Relaxed point defects in CuP2 (P21/c)

Each is one defect in a periodic cell, named by the atoms that it adds and removes. Nearby atoms may have rearranged, and its site needn't be the most stable one. Unless it was free, the lattice is the bulk crystal's, which may come from another functional.

One Cu vacancy (Cu23P48, charge -1), loosely relaxed in r2SCAN:
71
Lattice="0 -9.5871 0 -8.6463 0 6.9272 -8.656 0 -6.9403" pbc="T T T"
P -7.795 -1.086 -5.615
P -7.819 -5.838 -5.548
P -10.933 -3.449 -4.875
P -10.955 -8.23 -4.849
P -6.48 -1.829 -4.068
P -6.48 -6.658 -4.016
Cu -9.023 -4.57 -4.035
P -12.163 -1.813 -4.044
Cu -11 -0.141 -3.024
P -8.049 -7.783 -2.947
Cu -11.164 -5.002 -2.929
Cu -5.41 -5.007 -2.913
P -7.999 -2.914 -2.903
Cu -5.421 -0.201 -2.931
P -9.25 -6.123 -2.092
P -3.476 -6.129 -2.083
P -3.489 -1.328 -2.081
P -9.305 -1.372 -2.024
P -12.331 -8.553 -1.44
P -6.654 -8.538 -1.425
P -12.35 -3.743 -1.394
P -6.614 -3.736 -1.401
Cu -16.222 -7.378 -0.563
Cu -10.453 -7.382 -0.566
Cu -4.715 -7.388 -0.592
P -13.627 -5.35 -0.569
P -2.115 -5.35 -0.557
P -7.889 -5.34 -0.572
Cu -4.699 -2.575 -0.558
P -7.895 -0.567 -0.564
P -13.625 -0.535 -0.578
Cu -16.186 -2.58 -0.548
Cu -10.465 -2.608 -0.502
P -2.131 -0.549 -0.55
P -15.196 -9.049 0.542
Cu -12.603 -7.016 0.539
Cu -6.85 -7.002 0.527
P -3.655 -4.228 0.549
Cu -1.068 -2.197 0.541
P -9.415 -9.031 0.56
P -3.665 -9.006 0.558
Cu -1.075 -7.006 0.563
P -15.169 -4.253 0.551
P -9.42 -4.248 0.576
Cu -12.624 -2.195 0.564
Cu -6.84 -2.198 0.567
P -10.691 -5.848 1.398
P -4.956 -5.814 1.37
P -10.695 -1.042 1.396
P -4.912 -1.038 1.39
P -8.041 -8.25 2.073
P -13.835 -8.245 2.061
P -13.825 -3.467 2.087
P -8.051 -3.452 2.089
Cu -11.916 -9.38 2.906
Cu -6.132 -9.387 2.915
P -9.318 -6.648 2.906
P -3.576 -6.621 2.865
Cu -11.903 -4.592 2.92
Cu -6.13 -4.563 2.919
P -9.325 -1.842 2.91
P -10.852 -7.745 4.029
P -5.072 -7.735 4.016
Cu -8.271 -5 4.03
P -10.854 -2.943 4.036
P -5.046 -2.924 4.023
Cu -8.269 -0.205 4.035
P -6.333 -1.337 4.848
P -6.343 -6.129 4.855
P -9.479 -3.745 5.548
P -9.491 -8.542 5.55
